Relaxed surfaces of InIr3Ca2 (R-3m)

Miller indices refer to the conventional cell with roughly a = 5.5 Å, c = 13.2 Å. A slab's termination, or an adsorbate's site, needn't be the most stable one. Unless it was free, the lattice is the bulk crystal's, which may come from another functional.

A (0001) slab (12 Ca, 6 In and 18 Ir atoms, net moment 3.1 μB), relaxed in r2SCAN:
36
Lattice="5.4963 0 0 0 9.5199 0 0 0 28.2097" pbc="T T F"
In 0 9.51 7.519
Ca 2.748 1.704 8.112
Ca 0 6.2 8.245
Ir 0 1.701 9.64
Ir 1.431 8.685 9.666
Ir 4.065 8.685 9.666
Ir 1.463 3.966 9.756
Ir 4.033 3.966 9.756
Ir 2.748 6.299 9.78
Ca 2.748 1.563 11.285
Ca 0 6.356 11.36
In 0 3.164 11.907
In 2.748 7.947 11.922
Ca 0 0.003 12.482
Ca 2.748 4.764 12.526
Ir 2.748 0 14.105
Ir 1.406 2.388 14.071
Ir 4.09 2.388 14.071
Ir 0 4.76 14.105
Ir 1.406 7.132 14.139
Ir 4.09 7.132 14.139
Ca 2.748 4.756 15.683
Ca 0 9.517 15.727
In 2.748 1.573 16.288
In 0 6.356 16.303
Ca 0 3.164 16.85
Ca 2.748 7.956 16.925
Ir 2.748 3.221 18.43
Ir 1.431 0.835 18.544
Ir 4.065 0.835 18.544
Ir 1.463 5.554 18.453
Ir 4.033 5.554 18.453
Ir 0 7.819 18.57
Ca 0 3.32 19.965
Ca 2.748 7.816 20.098
In 0 0.01 20.69

A (0001) slab (6 Ca, 3 In and 9 Ir atoms, net moment 2.7 μB), relaxed in r2SCAN with the first 6 atoms held:
18
Lattice="5.4963 0 0 -2.7482 4.7599 0 0 0 27.5991" pbc="T T F"
In 0 3.173 11.907
Ca 0 0 12.517
Ir 2.748 0 14.105
Ir -1.374 2.38 14.105
Ir 1.374 2.38 14.105
Ca 0 0 15.693
In 0 0 7.491
Ca 2.748 1.587 8.131
Ir 0 1.601 9.699
Ir -1.362 3.96 9.699
Ir 1.362 3.96 9.699
Ca 2.748 1.587 11.297
In 2.748 1.587 16.305
Ca 0 3.173 16.837
Ir 1.33 0.768 18.477
Ir 4.166 0.768 18.477
Ir 2.748 3.224 18.477
Ca 0 3.173 19.924

A (01-12) slab (12 Ca, 6 In and 18 Ir atoms, net moment 2.9 μB), relaxed in r2SCAN:
36
Lattice="5.4221 0 0 0 10.9926 0 0 0 26.5989" pbc="T T F"
In 0.027 0.009 7.473
Ir 2.699 0.004 7.947
Ca 1.465 2.807 8.317
Ca 1.455 8.191 8.305
Ir 4.138 1.639 9.331
Ir 4.146 9.354 9.31
Ir 4.091 6.73 9.544
Ir 4.099 4.259 9.555
Ca 1.322 0.006 10.396
Ca 1.332 5.497 10.508
Ir 0.087 2.752 11.343
Ir 0.086 8.24 11.325
In 2.764 2.751 11.382
In 2.762 8.246 11.353
Ca 4.212 0.011 12.252
Ca 4.183 5.485 12.349
Ir 1.468 1.374 13.299
Ir 1.455 4.106 13.333
Ir 1.468 6.87 13.299
Ir 1.48 9.635 13.266
Ca 4.145 2.737 14.347
Ca 4.174 8.255 14.25
In 0.173 5.495 15.246
In 0.171 10.99 15.217
Ir 2.849 5.501 15.274
Ir 2.848 10.988 15.256
Ca 1.603 8.244 16.091
Ca 1.613 2.742 16.203
Ir 4.258 9.482 17.044
Ir 4.266 7.011 17.055
Ir 4.219 1.109 17.268
Ir 4.211 4.387 17.289
Ca 1.481 5.55 18.294
Ca 1.47 10.934 18.282
Ir 0.236 2.744 18.652
In 2.908 2.739 19.126

A (10-17) slab (24 Ca, 12 In and 36 Ir atoms, net moment 8.4 μB), relaxed in r2SCAN:
72
Lattice="10.9926 0 0 -2.7482 11.9451 0 0 0 25.5318" pbc="T T F"
Ir 8.239 1.675 7.524
Ca 0 9.397 7.846
Ca 5.498 9.592 7.837
In 0.007 6.213 8.33
In 5.493 6.285 8.303
Ir 6.628 0.073 8.575
Ir 9.853 0.078 8.578
Ca -0.073 2.845 8.747
Ca 5.567 2.853 8.741
Ir -1.309 11.917 8.656
Ir 1.306 11.912 8.655
Ca 8.232 5.131 9.415
Ir 2.728 9.875 9.395
Ir 8.267 9.876 9.38
Ca 2.763 5.252 9.5
In 2.752 1.872 9.969
In 8.235 1.662 10.143
Ir 4.182 7.847 10.141
Ir 6.834 7.828 10.119
Ir -1.33 7.789 10.152
Ir 1.306 7.809 10.182
Ir -0.025 5.354 10.881
Ir 5.518 5.408 10.875
Ca 0.001 10.56 10.912
Ca 5.495 10.566 10.894
Ca 0.049 0.551 11.343
Ca 5.44 0.551 11.35
Ir 4.059 3.404 11.738
Ir 6.937 3.38 11.736
Ir 1.462 3.397 11.763
Ir 9.516 3.364 11.777
In 2.754 9.297 12.003
In 8.242 9.308 11.99
Ca 8.247 6.16 12.439
Ca 2.744 6.169 12.503
Ir 2.722 1.127 12.731
Ir 8.27 1.063 12.8
Ca 5.501 7.966 13.029
Ca -0.002 7.975 13.093
In 0.003 4.827 13.542
In 5.49 4.838 13.529
Ir 4.185 10.732 13.793
Ir 6.783 10.739 13.769
Ir -1.272 10.771 13.755
Ir 1.308 10.755 13.796
Ca -0.049 1.639 14.189
Ca 5.553 1.639 14.182
Ca 2.749 3.57 14.637
Ca 8.244 3.575 14.62
Ir 2.726 8.727 14.657
Ir 8.269 8.781 14.65
Ir 6.939 6.326 15.35
In 2.757 0.528 15.389
Ir -1.418 6.346 15.38
Ir 1.41 6.307 15.412
Ir 4.063 6.288 15.391
In 8.241 0.318 15.563
Ca 5.482 8.883 16.031
Ir 5.517 4.26 16.137
Ca 0.012 9.004 16.117
Ir -0.023 4.259 16.151
Ca 2.678 11.282 16.791
Ca 8.317 11.29 16.784
Ir 6.939 2.223 16.877
Ir 9.553 2.219 16.876
Ir 1.139 2.112 16.954
Ir 4.364 2.117 16.957
In 2.751 7.85 17.229
In 8.238 7.922 17.202
Ca 2.747 4.543 17.695
Ca 8.245 4.738 17.685
Ir 2.753 0.515 18.008

A (01-15) slab (20 Ca, 10 In and 30 Ir atoms, net moment 6.8 μB), relaxed in r2SCAN:
60
Lattice="9.4772 0 0 -3.1876 10.5203 0 0 0 26.5565" pbc="T T F"
Ir 2.045 3.477 7.923
Ca 7.339 2.208 8.268
Ca 5.632 7.425 8.3
In 4.551 4.236 8.517
In 3.07 9.563 8.572
Ca 3.636 1.047 8.69
Ca 2.006 6.388 8.696
Ir 0.695 1.55 8.782
Ir -0.153 4.339 8.773
Ir -1.023 6.981 8.87
Ir -1.764 9.392 8.884
Ir 6.913 4.967 9.774
Ir 5.376 10.166 9.878
Ir 6.09 0.547 10.816
Ir 5.469 3.019 10.845
Ca 2.32 3.563 10.764
Ir 4.607 5.793 10.838
Ir 3.816 8.205 10.818
Ca 0.677 8.8 10.772
In 1.457 0.434 11.035
In -0.182 5.682 11.026
Ca 8.533 2.568 11.201
Ca 6.933 7.831 11.285
Ir 3.83 1.076 12.114
Ir 2.162 6.436 12.16
Ca 5.293 10.221 13.034
Ca 6.913 4.966 13.07
Ir 1.334 1.847 13.282
In 6.131 1.88 13.274
Ir 0.583 4.484 13.278
Ir -0.168 7.121 13.274
In 4.513 7.088 13.283
Ir -1.011 9.744 13.278
Ca 3.731 4.002 13.487
Ca 2.163 9.267 13.522
Ir 8.481 2.532 14.397
Ir 6.813 7.892 14.443
Ca 3.711 1.137 15.271
Ca 2.111 6.4 15.356
In 1.348 3.286 15.531
In -0.29 8.534 15.522
Ir 6.827 0.763 15.739
Ir 6.036 3.175 15.719
Ir 5.175 5.949 15.711
Ir 4.554 8.421 15.741
Ca 0.49 0.168 15.785
Ca -1.154 5.405 15.793
Ir 2.081 9.322 16.679
Ir 3.731 4.001 16.782
Ir 2.189 1.987 17.687
Ir -0.257 10.096 17.673
Ir 1.319 4.629 17.784
Ir 0.471 7.418 17.774
Ca 8.638 2.58 17.86
Ca 7.008 7.921 17.867
In 6.092 4.732 18.04
In 4.386 9.925 17.985
Ca 5.012 1.543 18.257
Ca 3.304 6.76 18.289
Ir -0.879 5.491 18.633
